Relaxed surfaces of P4S3I2 (Pnma)

Miller indices refer to the conventional cell with roughly a = 9.4 Å, b = 16.3 Å, c = 6.7 Å. A slab's termination, or an adsorbate's site, needn't be the most stable one. Unless it was free, the lattice is the bulk crystal's, which may come from another functional.

A (130) slab (24 I, 48 P and 36 S atoms), relaxed in r2SCAN+rVV10:
108
Lattice="6.6338 0 0 0 32.3084 0 0 0 32.9531" pbc="T T F"
I 1.945 5.042 7.196
P 3.034 2.983 8.038
I 4.699 22.704 8.068
S 4.979 3.67 8.547
I 1.328 8.949 9.47
S 1.64 21.989 9.854
P 2 2.98 10.012
S 3.563 19.392 10.24
P 3.574 22.773 10.276
P 0.208 6.944 10.405
I 5.283 26.675 10.385
P 1.603 20.012 10.64
P 4.989 3.909 10.66
P 2.973 1.173 10.882
S 4.913 7.69 10.912
S 3.017 4.528 11.013
P 4.605 20.989 11.134
S 4.919 1.899 11.356
I 1.992 12.957 11.829
S 1.702 26.025 12.183
P 1.257 7.011 12.378
S 6.377 23.46 12.59
P 6.404 26.823 12.592
S 1.703 20.335 12.743
I 4.785 30.589 12.725
P 3.103 10.952 12.772
P 4.907 7.97 13.019
P 1.72 24.051 12.975
I 1.78 1.35 13.057
P 3.644 21.121 13.146
P 0.279 5.215 13.284
S 0.254 8.585 13.339
S 5.03 11.701 13.289
P 5.361 25.061 13.49
S 4.984 5.984 13.78
I 1.472 16.846 14.125
I 4.859 19.159 14.077
S 1.679 30.02 14.475
P 2.047 11.018 14.745
P 3.607 30.818 14.904
S 3.599 27.445 14.996
I 5.099 2.376 15.142
P 0.31 14.88 15.1
S 1.635 24.361 15.078
P 1.623 28.072 15.327
I 1.507 5.4 15.441
P 5.037 11.958 15.399
S 5.002 15.654 15.529
P 6.334 25.161 15.502
P 3.01 9.213 15.652
S 3.057 12.58 15.717
P 4.621 29.063 15.857
S 4.945 9.967 16.147
I 5.115 23.19 16.404
I 1.798 20.906 16.549
S 1.628 1.82 16.806
P 1.304 15.032 17.096
S 6.374 31.516 17.236
P 6.327 2.574 17.301
S 1.685 28.442 17.424
I 4.824 6.387 17.512
P 3.017 18.934 17.451
P 4.94 16.023 17.626
P 1.72 32.137 17.554
I 1.782 9.411 17.812
S 4.952 19.734 17.875
P 3.627 29.216 17.853
P 0.29 13.277 18.049
S 0.282 16.65 17.957
P 5.364 0.769 18.208
S 4.995 14.075 18.478
I 4.789 27.249 18.828
I 1.542 24.937 18.876
S 1.667 5.803 19.173
P 2.045 19.034 19.464
S 3.571 3.202 19.614
S 1.713 0.086 19.664
P 3.596 6.572 19.669
P 0.327 22.974 19.807
P 1.59 3.817 19.934
I 5.097 10.437 19.896
P 5.037 20.044 19.978
P 6.42 0.835 20.181
I 1.468 13.506 20.228
S 5.02 23.761 20.21
P 3.087 17.272 20.362
S 3.06 20.635 20.364
P 4.574 4.775 20.575
S 5.019 18.07 20.77
I 5.309 31.139 21.124
S 1.603 9.888 21.597
P 1.288 23.107 21.819
S 6.334 7.259 21.94
S 1.596 4.096 22.041
P 6.29 10.614 22.072
P 1.672 7.878 22.293
P 4.92 24.083 22.313
P 3.525 4.843 22.548
I 1.966 17.42 22.568
P 0.257 21.323 22.677
S 0.246 24.703 22.713
P 5.317 8.807 22.941
S 4.957 22.106 23.099
I 4.644 2.838 23.483
S 1.662 8.117 24.406
P 6.351 8.804 24.915
I 1.382 21.391 24.885
I 5.262 6.745 25.757

A (031) slab (24 I, 48 P and 36 S atoms), relaxed in r2SCAN+rVV10:
108
Lattice="9.292 0 0 0 25.7451 0 0 0 29.4646" pbc="T T F"
S 3.684 10.734 7.21
S 0.962 23.607 7.21
I 3.058 7.203 7.611
I 1.588 20.076 7.611
I 7.727 6.568 8.002
I 6.211 19.44 8.002
P 4.38 9.13 8.427
P 2.456 11.938 8.446
P 0.266 22.003 8.427
P 2.19 24.811 8.446
S 1.515 10.475 9.623
S 3.131 23.348 9.623
S 3.824 12.754 9.844
S 0.822 25.627 9.844
P 9.037 6.827 10.092
P 4.901 19.699 10.092
P 3.228 9.456 10.305
P 1.418 22.329 10.305
P 8.044 8.718 10.741
P 5.894 21.59 10.741
P 4.528 11.121 11.024
P 0.118 23.994 11.024
S 3.556 5.419 11.254
S 1.09 18.292 11.254
S 8.127 5.391 11.378
S 6.193 8.007 11.445
S 5.811 18.263 11.378
S 7.745 20.88 11.445
I 3.278 1.868 11.804
I 1.368 14.74 11.804
I 7.74 1.607 12.269
I 6.198 14.479 12.269
P 4.484 3.932 12.474
P 2.203 6.468 12.509
P 0.162 16.804 12.474
P 2.443 19.34 12.509
P 9.176 9.006 12.648
P 4.762 21.879 12.648
P 6.879 6.48 12.706
P 7.059 19.353 12.706
I 8.003 11.123 13.222
I 3.326 11.413 13.179
I 5.935 23.996 13.222
I 1.32 24.285 13.179
S 1.532 4.911 13.747
S 3.114 17.784 13.747
S 3.482 7.518 13.851
S 8.253 7.559 13.922
S 1.164 20.39 13.851
S 5.685 20.432 13.922
P 9.052 1.799 14.376
P 3.384 4.177 14.405
P 4.886 14.672 14.376
P 1.262 17.05 14.405
P 8.03 3.672 15.06
P 4.406 6.051 15.089
P 5.908 16.545 15.06
P 0.24 18.924 15.089
S 3.607 0.291 15.542
S 1.039 13.163 15.542
S 8.128 0.332 15.614
S 5.81 13.205 15.614
S 6.178 2.938 15.718
S 7.76 15.811 15.718
I 1.289 9.599 16.243
I 3.357 22.472 16.243
I 5.966 9.31 16.286
I 7.972 22.182 16.286
P 2.233 1.37 16.758
P 0.116 11.716 16.816
P 2.413 14.242 16.758
P 4.53 24.589 16.816
P 6.849 1.382 16.956
P 9.13 3.918 16.99
P 7.089 14.255 16.956
P 4.808 16.791 16.99
I 3.094 6.243 17.196
I 1.552 19.116 17.196
I 7.924 5.982 17.661
I 6.014 18.855 17.661
S 3.099 12.715 18.02
S 1.547 25.588 18.02
S 3.481 2.459 18.086
S 1.165 15.332 18.086
S 8.202 2.431 18.21
S 5.736 15.303 18.21
P 4.764 9.601 18.441
P 9.174 22.474 18.441
P 1.248 12.005 18.724
P 3.398 24.877 18.724
P 6.064 11.266 19.159
P 7.874 24.139 19.159
P 4.391 1.023 19.373
P 0.255 13.896 19.373
S 5.468 7.968 19.62
S 8.47 20.841 19.62
S 7.777 10.247 19.841
S 6.161 23.12 19.841
P 6.836 8.784 21.018
P 4.912 11.592 21.038
P 7.102 21.657 21.018
P 9.026 24.465 21.038
I 3.081 1.282 21.463
I 1.565 14.155 21.463
I 7.704 0.647 21.853
I 6.234 13.519 21.853
S 5.608 9.988 22.254
S 8.33 22.861 22.254
